Relaxed structures: amorphous Zn47Hf24Sn23In6 oxide

A learned potential made each cell by melting and quenching, and DFT then relaxed it at 0 K.

A cell of the glass, with its volume free (Hf10In2O60Sn9Zn19), relaxed in r2SCAN+rVV10:
100
Lattice="10.653 0 0 0 10.653 0 0 0 10.653" pbc="T T T"
Zn 0.001 8.761 0.024
In 9.357 5.072 0.073
O 4.452 8.734 0.076
Zn 1.536 4.221 0.206
O 0.666 6.013 0.256
O 8.762 1.362 0.374
O 5.372 3.509 0.528
O 10.507 3.307 0.659
O 1.741 8.453 0.815
O 6.229 0.569 0.872
Zn 7.541 7.707 1.009
O 3.001 3.227 1.069
O 3.298 0.237 1.427
O 7.989 3.58 1.39
O 0.435 0.981 1.543
O 8.683 6.322 1.604
O 3.836 6.109 1.693
Zn 1.694 6.708 1.824
Sn 5.136 9.983 2.019
O 6.15 8.275 2.117
Sn 4.547 4.129 2.242
In 2.189 1.799 2.392
Hf 9.539 2.341 2.353
Zn 1.987 9.526 2.426
Sn 7.982 4.982 2.871
O 9.996 4.379 3.089
O 5.966 5.314 3.11
Zn 4.826 7.201 3.131
O 3.699 8.929 3.197
O 8.606 0.708 3.4
O 5.277 2.551 3.493
O 0.46 9.225 3.474
O 2.96 3.894 3.551
O 0.572 2.384 3.698
O 1.396 6.272 3.713
O 7.963 3.083 3.823
O 5.81 10.399 3.973
O 2.948 1.047 4.305
Hf 0.939 4.381 4.349
O 8.115 8.446 4.316
Sn 9.506 9.848 4.432
Hf 6.886 1.465 4.515
O 8.12 5.676 4.772
Zn 1.243 7.838 4.813
Zn 3.742 9.995 4.938
Sn 3.928 2.752 5.049
O 5.269 7.319 5.073
Zn 6.161 5.602 5.238
Zn 1.24 1.207 5.264
Zn 8.733 3.89 5.457
Hf 6.47 8.889 5.494
Zn 8.923 7.149 5.647
O 10.242 0.418 5.837
O 2.085 3.21 5.784
O 4.84 4.358 5.909
O 2.238 9.122 5.875
O 7.607 10.59 5.879
O 10.335 8.354 6.01
O 5.309 1.67 6.084
O 10.486 4.25 6.106
O 7.831 2.403 6.301
O 4.939 9.619 6.646
Zn 3.699 8.053 7.036
Zn 6.176 3.272 7.13
O 7.238 4.94 7.066
O 2.345 6.452 7.052
O 7.455 7.876 7.11
O 1.656 0.933 7.269
Sn 8.697 0.909 7.341
Zn 3.805 5.22 7.317
Hf 0.947 9.66 7.463
Hf 1.313 2.932 7.666
Zn 5.369 0.52 7.835
Zn 9.269 4.441 7.93
O 3.241 3.535 8.082
O 9.64 10.067 8.187
O 10.04 2.181 8.282
O 4.901 6.695 8.254
Sn 6.89 6.339 8.407
Zn 8.985 8.28 8.501
O 2.672 8.872 8.499
O 0.5 4.632 8.651
O 7.205 0.755 8.785
Sn 1.411 6.397 8.849
O 0.305 8.002 8.761
O 5.682 2.835 8.891
O 8.842 6.314 8.922
O 4.03 0.749 9.316
O 8.181 3.826 9.44
O 1.746 2.397 9.68
Hf 3.873 2.698 9.788
O 3.021 5.591 9.82
O 0.964 10.403 9.775
Hf 2.921 9.928 10.145
Hf 10.642 1.467 10.224
Hf 7.06 2.537 10.439
O 6.441 6.453 10.398
Sn 4.481 6.781 10.469
O 8.713 8.799 10.545
Zn 7.683 10.391 10.513

A cell of the glass, with its volume free (Hf9In2O60Sn10Zn19), relaxed in r2SCAN+rVV10:
100
Lattice="10.7157 0 0 0 10.7157 0 0 0 10.7157" pbc="T T T"
Zn 5.077 10.662 0.23
O 3.365 3.375 0.273
Hf 8.37 6.25 0.419
Zn 2.49 7.55 0.541
O 6.905 4.706 0.606
Zn 2.455 10.531 0.695
O 4.255 6.206 0.822
O 3.788 8.929 0.854
Hf 9.942 9.333 0.896
O 5.835 1.568 1.053
Zn 1.7 3.018 1.112
O 8.391 2.175 1.315
O 9.848 7.346 1.439
Hf 5.468 7.817 1.387
O 9.387 4.923 1.829
O 2.483 1.279 1.941
Zn 4.193 2.275 1.923
O 1.726 4.883 1.879
O 5.942 9.79 1.917
Zn 7.673 0.458 2.05
O 0.698 9.877 2.349
O 7.206 6.895 2.372
O 8.613 9.51 2.426
O 1.949 7.231 2.462
O 0.464 2.797 2.569
Zn 6.597 5.077 2.602
Sn 0.218 6.05 2.554
Hf 3.516 5.412 2.682
Sn 9.239 3.149 2.804
O 4.971 3.99 2.785
O 4.631 6.997 3.227
In 0.889 0.938 3.558
Sn 5.329 10.399 3.723
O 9.452 1.418 3.82
Hf 8.305 8.031 3.818
Sn 1.571 8.727 3.795
O 4.403 1.433 3.944
O 7.636 3.936 3.854
O 6.948 0.862 4.019
O 10.485 7.516 4.089
O 3.597 9.396 4.06
Zn 5.928 2.729 4.27
Zn 1.395 3.641 4.252
O 10.677 4.942 4.32
O 6.308 8.735 4.487
O 2.907 4.801 4.552
O 0.909 10.124 5.019
O 8.128 6.477 5.071
Sn 4.333 7.785 5.12
O 1.767 2.077 5.208
O 2.227 7.446 5.242
O 8.721 9.448 5.246
Hf 8.477 0.805 5.559
Sn 8.122 4.655 5.792
Zn 3.751 1.575 5.851
Hf 0.537 6.284 5.865
O 7.644 2.62 6.041
O 5.006 3.282 6.001
O 4.899 6.108 5.973
Zn 10.36 9.498 6.321
O 10.088 1.522 6.369
Sn 3.596 4.615 6.549
Zn 6.986 9.059 6.455
O 4.989 8.838 6.716
O 9.797 4.99 6.882
O 2.739 0.309 6.993
O 1.898 5.569 7.082
Hf 1.162 1.525 7.208
O 10.597 7.684 7.189
O 5.301 0.986 7.25
O 6.964 4.694 7.416
O 8.012 10.577 7.449
Sn 6.326 2.684 7.587
O 2.754 2.985 7.59
Zn 5.946 6.384 7.667
O 7.412 7.627 7.762
O 0.198 10.358 8.003
Zn 9.065 6.661 8.118
Hf 4.133 10.097 8.097
O 2.726 8.592 8.333
O 4.322 5.521 8.446
Zn 2.778 6.64 8.561
Zn 9.776 3.805 8.652
Zn 9.408 0.874 8.869
O 0.188 2.308 8.879
Sn 0.761 8.618 8.91
O 7.992 2.441 8.967
In 7.64 9.207 9.242
Zn 3.475 2.373 9.302
O 5.441 3.111 9.369
O 5.698 9.764 9.39
O 9.114 5.343 9.566
O 9.501 8.17 9.745
O 3.473 0.514 9.797
O 1.377 6.893 9.876
Zn 4.552 4.78 10.244
O 8.729 10.586 10.523
O 0.968 9.637 10.61
Sn 7.01 2.801 10.696
O 6.884 7.565 10.654

A cell of the glass, with its volume free (Hf10In2O60Sn9Zn19), relaxed in r2SCAN+rVV10:
100
Lattice="10.8188 0 0 0 10.8188 0 0 0 10.8188" pbc="T T T"
Sn 8.008 9.34 0.02
Hf 1.407 3.101 0.074
O 4.029 7.305 0.136
Hf 6.547 6.198 0.183
Zn 6.964 1.775 0.48
O 0.683 10.62 0.559
O 0.534 7.322 0.872
O 3.152 2.575 0.966
O 10.362 4.381 0.974
O 7.819 7.629 1.062
Zn 4.665 3.743 1.253
Sn 10.126 0.998 1.383
O 8.551 2.345 1.509
Sn 3.8 0.792 1.604
O 8.694 10.355 1.577
O 7.329 5.092 1.737
Zn 0.832 9.057 1.675
O 5.587 2.078 1.805
O 0.793 2.358 1.866
O 4.866 5.541 1.877
Zn 0.538 5.791 2.036
Hf 3.498 7.23 2.105
O 5.32 10.368 2.098
O 2.714 9.052 2.398
Zn 9.037 7.311 2.459
Sn 8.909 3.964 2.647
O 2.214 6.011 2.984
O 9.8 5.663 3.228
O 10.408 8.473 3.166
O 10.624 0.455 3.344
O 4.96 7.528 3.372
O 2.912 0.915 3.468
Hf 6.098 5.737 3.461
Zn 9.169 9.891 3.507
Sn 6.079 0.679 3.601
Hf 0.965 2.106 3.843
O 7.548 7.196 3.998
O 9.878 2.885 4.104
Zn 3.354 9.795 4.138
O 7.936 0.444 4.173
O 7.53 4.423 4.208
O 2.389 3.467 4.289
O 5.566 2.279 4.633
Zn 6.164 8.529 4.594
O 4.655 5.099 4.823
O 5.18 10.15 4.811
Hf 2.348 5.412 4.923
Zn 8.851 5.962 4.922
Zn 0.411 8.435 4.928
Zn 3.732 2.209 4.978
O 0.685 6.51 5.253
Hf 9.365 1.072 5.587
O 2.041 9.387 5.553
O 9.699 9.811 5.624
Zn 6.835 3.333 5.655
O 0.485 1.571 5.776
O 5.824 7.542 6.216
O 3.152 6.765 6.267
Zn 1.593 0.236 6.436
O 1.464 4.46 6.549
O 7.922 2.069 6.58
O 9.293 5.409 6.639
O 3.158 1.501 6.712
Sn 4.886 5.819 6.723
O 6.452 4.58 7.141
Hf 0.281 5.904 7.249
O 0.114 7.982 7.396
Zn 2.359 3.168 7.537
In 2.371 8.425 7.472
O 7.218 10.072 7.461
Hf 9.285 9.179 7.573
O 9.484 0.481 7.764
O 7.977 7.676 7.84
Zn 7.883 5.737 7.884
O 3.875 4.431 7.985
Sn 6.077 8.49 7.958
Sn 7.454 1.082 8.31
O 4.243 9.443 8.265
O 1.734 10.39 8.295
O 5.402 1.576 8.421
Hf 3.574 0.717 8.619
O 5.149 6.689 8.59
Zn 5.691 3.532 8.734
O 2.016 6.75 8.742
O 10.708 4.918 9.032
O 2.306 2.221 9.251
Zn 0.172 0.105 9.448
O 7.518 2.768 9.517
Sn 3.589 5.746 9.581
O 9.556 9.367 9.596
O 7.889 5.5 9.81
In 9.223 3.83 10.086
O 6.342 8.417 10.051
O 7.212 0.24 10.169
Zn 0.622 6.332 10.158
O 10.47 2.001 10.27
O 5.207 4.627 10.339
Zn 4.486 9.107 10.405
O 3.744 0.025 10.586
O 2.198 4.951 10.803

A cell of the glass, with its volume free (Hf9In4O60Sn9Zn18), relaxed in r2SCAN+rVV10:
100
Lattice="10.658 0 0 0 10.658 0 0 0 10.658" pbc="T T T"
O 6.329 3.994 0.145
Zn 5.728 8.585 0.102
Zn 0.666 4.762 0.568
Zn 1.635 1.977 0.71
O 1.86 8.114 0.668
Zn 8.336 7.463 0.969
O 4.6 0.962 1.07
O 9.387 4.457 1.077
O 7.639 1.309 1.231
Zn 3.464 9.95 1.257
O 7.183 9.079 1.413
Zn 4.654 6.519 1.503
O 10.198 10.031 1.508
Zn 9.009 2.56 1.655
O 2.606 3.02 2.033
Zn 6.352 4.49 1.981
O 4.644 8.505 2.016
O 0.148 2.035 2.181
O 6.554 6.405 2.253
Zn 1.705 6.957 2.306
O 0.731 5.187 2.5
O 9.383 7.123 2.525
O 3.382 5.986 2.725
O 2.654 0.174 2.948
Zn 7.419 0.216 2.869
In 4.076 1.827 2.885
Sn 0.598 0.049 3.085
O 7.868 3.723 3.079
Hf 9.298 5.243 3.079
O 1.306 8.604 3.222
O 5.157 3.686 3.282
Hf 6.194 8.152 3.311
Sn 1.304 3.402 3.505
O 5.803 1.093 3.788
Zn 10.184 8.095 3.997
O 7.643 9.284 4.039
Zn 2.961 9.008 4.079
O 8.243 1.332 4.448
Hf 6.732 2.77 4.517
O 10.299 4.051 4.512
Hf 4.028 5.331 4.469
O 0.9 1.615 4.594
O 4.804 9.114 4.606
O 10.128 9.96 4.582
O 2.533 4.172 4.853
O 8.503 5.92 4.898
O 5.844 6.757 4.944
Zn 9.776 2.229 5.305
O 0.307 6.937 5.359
O 3.296 7.018 5.401
Zn 5.154 0.218 5.509
O 5.483 4.242 5.64
O 3.772 1.672 5.711
Hf 8.498 10.123 5.788
O 2.137 9.488 5.857
Zn 2.028 0.784 5.951
O 8.128 3.677 6.064
Hf 10.125 5.304 6.251
Hf 7.018 5.549 6.25
O 6.608 9.646 6.396
O 6.262 1.818 6.474
Hf 4.904 8.09 6.467
Sn 1.716 7.734 6.656
O 9.139 1.202 6.955
Sn 4.595 2.9 7.125
O 9.108 8.736 7.078
O 0.347 3.643 7.214
O 4.36 9.908 7.436
O 8.684 5.875 7.547
O 6.327 7.016 7.533
O 0.876 6.14 7.604
Sn 7.699 2.526 7.741
O 1.695 1.075 7.833
O 3.524 4.407 7.761
O 3.472 7.34 7.788
O 6.282 4.062 8.034
Zn 6.163 10.338 8.154
In 10.582 1.881 8.536
Sn 1.724 4.504 8.459
Sn 8.277 7.658 8.53
O 1.626 8.898 8.725
Hf 3.117 0.096 8.814
O 4.334 1.757 8.851
O 7.049 1.109 9.113
O 8.95 3.139 9.132
Zn 5.842 5.452 9.358
O 7.057 9.092 9.357
O 9.995 0.226 9.622
Sn 2.941 7.518 9.709
O 1.061 3.212 9.931
O 7.616 6.392 10.035
O 4.046 9.303 10.038
O 1.975 5.708 10.07
O 9.539 8.194 10.12
Zn 8.275 4.581 10.152
O 4.74 6.715 10.291
Sn 0.493 9.418 10.441
In 5.813 2.018 10.541
O 1.994 0.25 10.626
In 8.269 10.387 10.631

A cell of the glass, with its volume free (Hf10In2O60Sn9Zn19), relaxed in r2SCAN+rVV10:
100
Lattice="10.7479 0 0 0 10.7479 0 0 0 10.7479" pbc="T T T"
O 5.688 3.236 0.146
O 4.5 0.257 0.232
O 1.419 0.61 0.22
O 6.977 6.586 0.19
O 2.54 3.648 0.296
Sn 0.648 4.531 0.363
O 4.454 5.876 0.583
Hf 10.185 1.466 0.669
O 9.478 5.324 0.697
Zn 0.601 9.195 0.76
O 8.261 2.179 1.027
Hf 6.321 1.492 1.118
O 9.724 8.207 1.135
O 5.148 8.352 1.344
O 7.126 10.261 1.298
Sn 4.258 4.066 1.382
Sn 2.941 0.576 1.567
Zn 8.653 3.916 1.732
O 10.745 3.139 1.784
O 1.09 5.954 1.79
O 2.222 9.335 1.819
Hf 6.172 6.681 2.009
O 10.072 10.691 2.019
O 4.183 2.158 2.055
Zn 9.775 6.584 2.24
Hf 8.515 9.364 2.41
O 5.93 4.747 2.543
O 7.873 7.411 2.796
Sn 3.782 8.59 2.834
O 1.727 1.345 3.049
O 3.122 4.509 3.022
O 4.269 10.5 3.065
O 6.445 1.841 3.188
Zn 10.432 2.586 3.621
Hf 1.618 5.688 3.634
Zn 2.936 2.691 3.708
O 8.655 3.796 3.68
O 5.205 7.417 3.784
Zn 0.526 10.626 3.796
Zn 6.719 3.611 3.979
O 7.148 10.035 3.963
O 10.374 6.42 4.11
O 2.602 7.395 4.126
O 9.71 9.223 4.222
Hf 5.485 0.641 4.497
O 0.843 3.967 4.603
O 9.984 1.144 4.75
O 1.894 10.06 5.041
Zn 9.509 4.637 5.127
Zn 4.364 6.278 5.134
Zn 6.324 8.512 5.12
O 3.955 1.982 5.326
Sn 8.515 10.722 5.408
Sn 9.529 7.638 5.549
O 5.876 4.442 5.578
O 3.168 4.892 5.679
O 4.811 9.797 5.673
Zn 1.82 8.351 5.814
O 6.884 1.142 5.864
O 8.579 5.962 6.171
O 7.985 8.798 6.198
In 2.442 0.768 6.368
Sn 1.379 4.367 6.543
O 0.858 6.272 6.499
O 5.408 7.265 6.505
Sn 4.461 3.603 6.729
Zn 6.724 5.865 6.684
O 10.654 8.56 6.938
O 10.3 3.759 7.011
O 8.876 0.392 7.361
O 2.568 3.084 7.528
O 2.654 7.968 7.525
Hf 4.477 8.879 7.485
O 0.822 0.983 7.607
Zn 6.966 1.009 7.861
O 5.313 2.364 8.031
Zn 8.947 4.97 8.124
O 3.261 10.616 8.091
Hf 9.969 2.029 8.257
O 8.211 3 8.284
O 5.834 10.118 8.295
O 4.321 5.009 8.357
Hf 0.904 7.194 8.391
O 6.958 5.305 8.543
In 9.442 9.494 8.532
O 9.734 6.63 8.772
Zn 4.586 0.938 9.131
Zn 1.584 10.686 9.133
Zn 6.636 3.358 9.247
Zn 2.879 4.161 9.261
O 5.01 8.016 9.302
O 1.403 5.52 9.422
O 0.647 8.925 9.511
Sn 5.477 6.138 9.617
O 9.752 0.548 9.717
O 7.935 8.787 9.68
O 6.712 0.865 9.931
O 10.678 2.995 9.918
Hf 6.202 9.535 10.285
Zn 8.78 7.058 10.403

A cell of the glass, with its volume free (Hf10In2O60Sn9Zn19), relaxed in r2SCAN+rVV10:
100
Lattice="10.6767 0 0 0 10.6767 0 0 0 10.6767" pbc="T T T"
Hf 10.158 5.793 0.073
Zn 5.109 6.145 0.108
O 1.459 1.219 0.213
O 9.791 9.944 0.245
Zn 8.98 2.968 0.46
Sn 6.784 8.461 0.6
Zn 3.302 1.599 0.684
O 10.616 3.914 0.839
Zn 8.199 0.284 1.038
O 3.563 6.771 1.054
O 1.931 9.277 1.055
Sn 0.456 0.028 1.524
Sn 5.876 2.818 1.545
O 4.872 9.325 1.529
O 1.096 6.003 1.551
O 6.232 6.82 1.63
O 9.215 6.268 1.738
O 9.516 1.474 1.843
O 7.694 3.694 1.791
Hf 2.818 4.884 1.864
O 4.444 1.503 2.245
O 4.897 4.404 2.233
Zn 1.227 7.788 2.179
O 7.446 9.465 2.243
O 2.249 3.022 2.266
O 6.906 1.27 2.368
Zn 7.552 5.65 2.389
Zn 4.41 7.631 2.698
O 10.61 9.12 2.79
Zn 10.501 5.323 2.994
Hf 5.579 10.488 3.152
O 1.269 0.644 3.254
Sn 8.374 2.314 3.444
Zn 8.885 9.345 3.516
Hf 2.833 1.878 3.737
O 2.567 7.86 3.68
O 2.653 5.227 3.777
O 9.58 3.81 4.015
O 5.524 8.596 4.026
Zn 1.904 9.62 4.103
O 3.705 10.667 4.094
Zn 5.329 4.408 4.269
O 7.543 5.945 4.363
O 8.887 0.606 4.452
O 6.822 3.138 4.506
O 10.418 6.306 4.697
O 6.21 0.419 5.031
O 4.857 6.12 5.008
O 4.074 2.923 5.108
Zn 0.085 0.904 5.223
Sn 6.499 7.402 5.235
O 8.14 8.745 5.243
O 1.53 2.236 5.29
Hf 2.866 6.565 5.271
Sn 9.01 5.087 5.533
O 0.633 9.656 5.646
Zn 10.058 8.012 5.701
Zn 4.521 10.173 5.9
Zn 5.834 2.267 6.024
O 3.678 8.301 6.222
Hf 7.879 0.015 6.34
O 1.291 7.347 6.622
Hf 2.646 3.108 6.652
O 2.345 5.056 6.724
O 9.553 1.301 6.791
O 2.921 0.214 6.864
O 10.32 4.172 6.88
O 7.6 4.529 6.967
O 9.247 6.613 7.147
O 6.399 7.185 7.193
Sn 1.977 9.148 7.224
O 5.857 10.01 7.406
O 7.099 1.678 7.503
Hf 0.504 5.822 7.698
O 4.336 2.544 7.755
O 8.644 9.575 7.753
In 8.777 3.02 7.895
Zn 4.946 8.285 7.951
Zn 0.059 0.899 8.266
O 1.633 2.253 8.285
Hf 7.498 6.016 8.451
Zn 3.156 0.994 8.56
O 0.622 9.806 8.564
O 3.064 8.431 8.795
In 6.019 0.637 9.051
Zn 4.753 3.652 9.274
O 5.85 5.222 9.335
O 0.038 7.181 9.322
Hf 9.587 8.873 9.286
O 1.032 4.914 9.388
O 9.839 2.196 9.52
O 8.813 4.794 9.521
O 8.108 7.46 9.95
O 5.314 8.044 9.931
O 4.064 0.236 10.036
Sn 1.116 3.057 10.115
O 6.007 2.412 10.294
O 7.23 10.176 10.266
O 3.176 3.53 10.586
Sn 3.555 8.922 10.66
